Relaxed surfaces of YPtGe (Pnma)

Miller indices refer to the conventional cell with roughly a = 7.0 Å, b = 4.4 Å, c = 7.6 Å. A slab's termination, or an adsorbate's site, needn't be the most stable one. Unless it was free, the lattice is the bulk crystal's, which may come from another functional.

A (101) slab (8 Ge, 8 Pt and 8 Y atoms), relaxed in r2SCAN:
24
Lattice="4.3535 0 0 0 10.3485 0 0 0 23.5398" pbc="T T F"
Y 1.088 4.264 7.7
Ge 3.265 2.28 7.771
Y 3.265 9.5 7.792
Ge 3.265 6.287 8.125
Pt 1.088 7.473 8.109
Pt 1.088 1.302 8.545
Ge 1.088 9.367 9.744
Pt 3.265 4.279 9.829
Ge 1.088 3.218 10.587
Y 3.265 1.138 10.691
Y 1.088 6.321 10.709
Pt 3.265 8.558 10.814
Pt 1.088 1.79 12.726
Y 3.265 4.027 12.83
Y 1.088 9.21 12.849
Ge 3.265 7.131 12.952
Pt 1.088 6.069 13.711
Ge 3.265 0.981 13.796
Pt 3.265 9.046 14.995
Pt 3.265 2.876 15.431
Ge 1.088 4.062 15.414
Y 1.088 0.849 15.748
Y 3.265 6.084 15.839
Ge 1.088 8.068 15.769

A (101) slab with O added as an adsorbate (16 Ge, 1 O, 16 Pt and 16 Y atoms), relaxed in r2SCAN with the first 24 atoms held:
49
Lattice="8.707 0 0 0 10.3485 0 0 0 23.5398" pbc="T T F"
Ge 3.265 2.28 6.521
Ge 7.619 2.28 6.521
Y 1.088 4.264 6.45
Y 5.442 4.264 6.45
Y 3.265 9.5 6.542
Y 7.619 9.5 6.542
Ge 3.265 6.287 6.875
Ge 7.619 6.287 6.875
Pt 1.088 7.473 6.859
Pt 5.442 7.473 6.859
Pt 1.088 1.302 7.295
Pt 5.442 1.302 7.295
Ge 1.088 9.367 8.494
Ge 5.442 9.367 8.494
Pt 3.265 4.279 8.579
Pt 7.619 4.279 8.579
Ge 1.088 3.218 9.337
Ge 5.442 3.218 9.337
Y 3.265 1.138 9.441
Y 7.619 1.138 9.441
Y 1.088 6.321 9.459
Y 5.442 6.321 9.459
Pt 3.265 8.558 9.564
Pt 7.619 8.558 9.564
Pt 5.442 1.796 11.52
Pt 1.088 1.886 11.534
Y 3.349 4.025 11.532
Y 7.534 4.025 11.532
Y 1.088 9.219 11.65
Y 5.442 9.211 11.603
Ge 3.266 7.162 11.737
Ge 7.617 7.162 11.737
Pt 1.088 5.962 12.269
Pt 5.442 6.078 12.494
Ge 3.252 0.979 12.577
Ge 7.632 0.979 12.577
Ge 1.088 3.838 13.627
Pt 3.258 9.003 13.735
Pt 7.626 9.003 13.735
Pt 3.334 2.928 14.217
Pt 7.55 2.928 14.217
Ge 5.442 4.129 14.154
Y 5.442 0.804 14.52
Ge 5.442 7.97 14.538
Y 1.088 1.035 14.571
Y 3.005 6.119 14.606
Y 7.879 6.119 14.606
Ge 1.088 8.561 14.876
O 1.088 6.77 15.491

A (101) slab with O added as an adsorbate (16 Ge, 1 O, 16 Pt and 16 Y atoms), relaxed in r2SCAN with the first 24 atoms held:
49
Lattice="8.707 0 0 0 10.3485 0 0 0 23.5398" pbc="T T F"
Ge 3.265 2.28 6.521
Ge 7.619 2.28 6.521
Y 1.088 4.264 6.45
Y 5.442 4.264 6.45
Y 3.265 9.5 6.542
Y 7.619 9.5 6.542
Ge 3.265 6.287 6.875
Ge 7.619 6.287 6.875
Pt 1.088 7.473 6.859
Pt 5.442 7.473 6.859
Pt 1.088 1.302 7.295
Pt 5.442 1.302 7.295
Ge 1.088 9.367 8.494
Ge 5.442 9.367 8.494
Pt 3.265 4.279 8.579
Pt 7.619 4.279 8.579
Ge 1.088 3.218 9.337
Ge 5.442 3.218 9.337
Y 3.265 1.138 9.441
Y 7.619 1.138 9.441
Y 1.088 6.321 9.459
Y 5.442 6.321 9.459
Pt 3.265 8.558 9.564
Pt 7.619 8.558 9.564
Y 7.617 3.995 11.511
Pt 1.053 1.868 11.554
Pt 5.477 1.867 11.553
Y 3.266 4.003 11.555
Y 1.079 9.235 11.615
Y 5.452 9.235 11.615
Ge 3.265 7.097 11.66
Ge 7.619 7.135 11.686
Ge 3.265 0.94 12.45
Pt 1.07 6.072 12.466
Pt 5.46 6.074 12.468
Ge 7.619 0.919 12.69
Pt 3.265 8.943 13.639
Pt 7.619 8.977 13.728
Ge 1.049 3.878 13.768
Ge 5.481 3.882 13.772
Pt 7.618 2.837 14.248
Pt 3.265 3.078 14.299
Y 3.264 5.996 14.513
Y 7.62 6.013 14.536
Ge 1.082 8.009 14.499
Ge 5.448 8.01 14.499
Y 1.433 0.795 14.773
Y 5.097 0.795 14.773
O 3.265 1.205 15.725

A (101) slab (16 Ge, 16 Pt and 16 Y atoms), relaxed in r2SCAN with the first 24 atoms held:
48
Lattice="8.707 0 0 0 10.3485 0 0 0 23.5398" pbc="T T F"
Ge 3.265 2.28 6.521
Ge 7.619 2.28 6.521
Y 1.088 4.264 6.45
Y 5.442 4.264 6.45
Y 3.265 9.5 6.542
Y 7.619 9.5 6.542
Ge 3.265 6.287 6.875
Ge 7.619 6.287 6.875
Pt 1.088 7.473 6.859
Pt 5.442 7.473 6.859
Pt 1.088 1.302 7.295
Pt 5.442 1.302 7.295
Ge 1.088 9.367 8.494
Ge 5.442 9.367 8.494
Pt 3.265 4.279 8.579
Pt 7.619 4.279 8.579
Ge 1.088 3.218 9.337
Ge 5.442 3.218 9.337
Y 3.265 1.138 9.441
Y 7.619 1.138 9.441
Y 1.088 6.321 9.459
Y 5.442 6.321 9.459
Pt 3.265 8.558 9.564
Pt 7.619 8.558 9.564
Pt 1.088 1.795 11.481
Pt 5.442 1.794 11.481
Y 3.265 4.029 11.58
Y 7.619 4.029 11.58
Y 1.088 9.209 11.606
Y 5.442 9.206 11.608
Ge 3.264 7.135 11.707
Ge 7.62 7.135 11.707
Ge 3.264 0.964 12.541
Ge 7.619 0.964 12.541
Pt 1.088 6.064 12.46
Pt 5.442 6.064 12.457
Pt 3.265 9.038 13.735
Pt 7.619 9.038 13.735
Pt 3.265 2.853 14.171
Pt 7.619 2.853 14.171
Ge 1.088 4.075 14.178
Ge 5.442 4.073 14.175
Y 1.088 0.848 14.498
Y 5.442 0.852 14.495
Ge 1.088 8.063 14.531
Ge 5.442 8.068 14.538
Y 3.267 6.081 14.6
Y 7.617 6.081 14.6
